Relaxed structures: Cr4AlGeC2

Films of Cr4AlGeC2 with (11-20) faces were cut to different thicknesses. Each has the bulk's composition, and bare surfaces. Indices refer to the conventional cell of the ordered crystal (P-6m2). The in-plane lattice was held at the bulk's, and all atoms relaxed.

Cr4AlGeC2 (P-6m2), relaxed in r2SCAN:
{"group": "P-6m2", "cell": {"a": 2.869, "c": 12.288}, "sites": [["Al", "1a", 0, 0, 0], ["C", "2i", "2/3", "1/3", 0.2546], ["Cr", "2g", 0, 0, 0.3411], ["Cr", "2h", "1/3", "2/3", 0.1709], ["Ge", "1d", "1/3", "2/3", 0.5]]}

The (11-20) surface of Cr4AlGeC2 (P-6m2), 4.3 Å film, spin-polarized, relaxed in r2SCAN:
24
Lattice="12.2877 0 0 0 4.9699 0 0 0 15.8554" pbc="T T F"
Cr 4.185 2.542 6.45
Cr 8.103 2.542 6.45
Cr 1.978 0.725 6.48
Cr 10.31 0.725 6.48
C 3.099 4.139 6.505
C 9.188 4.139 6.505
Ge 6.144 0.949 6.568
Al 0 2.486 6.559
Cr 4.138 0.013 7.928
Cr 8.15 0.013 7.928
C 3.083 1.647 7.928
C 9.205 1.647 7.928
Cr 2.096 3.303 7.928
Cr 10.192 3.303 7.928
Ge 6.144 3.44 7.928
Al 0 4.809 7.928
Ge 6.144 0.949 9.287
Al 0 2.486 9.297
Cr 1.978 0.725 9.375
Cr 10.31 0.725 9.375
Cr 4.185 2.542 9.406
Cr 8.103 2.542 9.406
C 3.099 4.139 9.351
C 9.188 4.139 9.351

The (11-20) surface of Cr4AlGeC2 (P-6m2), 4.3 Å film, spin-polarized, relaxed in PBEsol:
24
Lattice="12.2524 0 0 0 4.9464 0 0 0 15.8554" pbc="T T F"
Ge 6.126 1.036 6.449
C 3.132 4.122 6.49
C 9.12 4.122 6.49
Al 0 2.264 6.603
Cr 4.263 2.671 6.624
Cr 7.99 2.671 6.624
Cr 2.011 0.662 6.899
Cr 10.242 0.662 6.899
Cr 4.263 0.04 7.928
Cr 7.99 0.04 7.928
C 3.273 1.706 7.928
C 8.979 1.706 7.928
Cr 2.138 3.249 7.928
Cr 10.114 3.249 7.928
Ge 6.126 3.435 7.928
Al 0 4.569 7.928
Cr 2.011 0.662 8.956
Cr 10.242 0.662 8.956
Cr 4.263 2.671 9.231
Cr 7.99 2.671 9.231
Al 0 2.264 9.252
Ge 6.126 1.036 9.406
C 3.132 4.122 9.366
C 9.12 4.122 9.366

The (11-20) surface of Cr4AlGeC2 (P-6m2), 5.7 Å film, spin-polarized, relaxed in r2SCAN:
32
Lattice="12.2877 0 0 0 4.9699 0 0 0 17.2831" pbc="T T F"
Ge 6.144 0.901 6.439
Cr 1.983 0.727 6.52
Cr 10.304 0.727 6.52
Cr 4.241 2.567 6.479
Cr 8.047 2.567 6.479
C 3.093 4.125 6.469
C 9.195 4.125 6.469
Al 0 2.49 6.644
C 3.148 1.663 7.845
C 9.14 1.663 7.845
Ge 6.144 3.436 7.835
Cr 4.167 0.01 7.851
Cr 8.121 0.01 7.851
Cr 2.139 3.302 7.907
Cr 10.149 3.302 7.907
Al 0 4.832 7.941
Al 0 2.347 9.342
Cr 2.139 0.817 9.376
Cr 10.149 0.817 9.376
Ge 6.144 0.951 9.448
Cr 4.167 2.495 9.432
Cr 8.121 2.495 9.432
C 3.148 4.148 9.438
C 9.14 4.148 9.438
Al 0 0.005 10.639
Cr 4.241 0.082 10.804
Cr 8.047 0.082 10.804
C 3.093 1.64 10.814
C 9.195 1.64 10.814
Cr 1.983 3.212 10.763
Cr 10.304 3.212 10.763
Ge 6.144 3.386 10.844

The (11-20) surface of Cr4AlGeC2 (P-6m2), 5.7 Å film, spin-polarized, relaxed in PBEsol:
32
Lattice="12.2524 0 0 0 4.9464 0 0 0 17.2831" pbc="T T F"
Ge 6.126 0.95 6.475
C 3.101 4.111 6.482
C 9.152 4.111 6.482
Cr 1.973 0.663 6.648
Cr 10.28 0.663 6.648
Al 0 2.451 6.592
Cr 4.232 2.607 6.632
Cr 8.021 2.607 6.632
Cr 4.164 0.027 7.907
Cr 8.089 0.027 7.907
C 3.113 1.649 7.871
C 9.14 1.649 7.871
Cr 2.107 3.272 7.937
Cr 10.145 3.272 7.937
Ge 6.126 3.429 7.892
Al 0 4.784 7.979
Cr 2.107 0.799 9.346
Cr 10.145 0.799 9.346
Al 0 2.311 9.304
Ge 6.126 0.956 9.391
Cr 4.164 2.5 9.376
Cr 8.089 2.5 9.376
C 3.113 4.122 9.412
C 9.14 4.122 9.412
Cr 1.973 3.136 10.635
Cr 10.28 3.136 10.635
Cr 4.232 0.134 10.651
Cr 8.021 0.134 10.651
Al 0 4.924 10.691
C 3.101 1.638 10.801
C 9.152 1.638 10.801
Ge 6.126 3.423 10.808

The (11-20) surface of Cr4AlGeC2 (P-6m2), 7.1 Å film, spin-polarized, relaxed in r2SCAN (doubtful):
40
Lattice="12.2877 0 0 0 4.9699 0 0 0 18.7108" pbc="T T F"
Ge 6.144 0.968 6.355
Cr 4.134 2.547 6.357
Cr 8.154 2.547 6.357
C 3.044 4.141 6.464
C 9.243 4.141 6.464
Cr 1.925 0.714 6.569
Cr 10.363 0.714 6.569
Al 0 2.512 6.671
Ge 6.144 3.399 7.65
Cr 4.189 0.019 7.804
Cr 8.099 0.019 7.804
C 3.158 1.675 7.815
C 9.13 1.675 7.815
Cr 2.116 3.3 7.932
Cr 10.172 3.3 7.932
Al 0 4.841 7.983
Cr 2.091 0.809 9.355
Ge 6.144 0.819 9.355
Cr 10.197 0.809 9.355
Al 0 2.411 9.355
Cr 4.242 2.475 9.355
Cr 8.046 2.475 9.355
C 3.197 4.146 9.355
C 9.09 4.146 9.355
Al 0 4.841 10.727
Cr 2.116 3.3 10.778
Cr 10.172 3.3 10.778
Cr 4.189 0.019 10.907
Cr 8.099 0.019 10.907
C 3.158 1.675 10.895
C 9.13 1.675 10.895
Ge 6.144 3.399 11.061
Al 0 2.512 12.04
Cr 1.925 0.714 12.142
Cr 10.363 0.714 12.142
C 3.044 4.141 12.247
C 9.243 4.141 12.247
Ge 6.144 0.968 12.356
Cr 4.134 2.547 12.354
Cr 8.154 2.547 12.354

The (11-20) surface of Cr4AlGeC2 (P-6m2), 7.1 Å film, spin-polarized, relaxed in PBEsol:
40
Lattice="12.2524 0 0 0 4.9464 0 0 0 18.7108" pbc="T T F"
Ge 6.126 0.976 6.416
C 3.094 4.109 6.486
C 9.158 4.109 6.486
Cr 1.991 0.676 6.649
Cr 10.262 0.676 6.649
Cr 4.192 2.587 6.594
Cr 8.06 2.587 6.594
Al 0 2.46 6.655
Ge 6.126 3.397 7.803
Cr 4.172 0.017 7.918
Cr 8.08 0.017 7.918
C 3.125 1.651 7.894
C 9.127 1.651 7.894
Cr 2.108 3.282 7.973
Cr 10.145 3.282 7.973
Al 0 4.823 7.974
Cr 2.1 0.829 9.355
Ge 6.126 0.841 9.355
Cr 10.152 0.829 9.355
Al 0 2.393 9.355
Cr 4.215 2.469 9.355
Cr 8.037 2.469 9.355
C 3.149 4.13 9.355
C 9.104 4.13 9.355
Cr 2.108 3.282 10.738
Cr 10.145 3.282 10.738
Al 0 4.823 10.737
Cr 4.172 0.017 10.793
Cr 8.08 0.017 10.793
C 3.125 1.651 10.817
C 9.127 1.651 10.817
Ge 6.126 3.397 10.908
Cr 1.991 0.676 12.061
Cr 10.262 0.676 12.061
Al 0 2.46 12.055
Cr 4.192 2.587 12.117
Cr 8.06 2.587 12.117
C 3.094 4.109 12.225
C 9.158 4.109 12.225
Ge 6.126 0.976 12.295
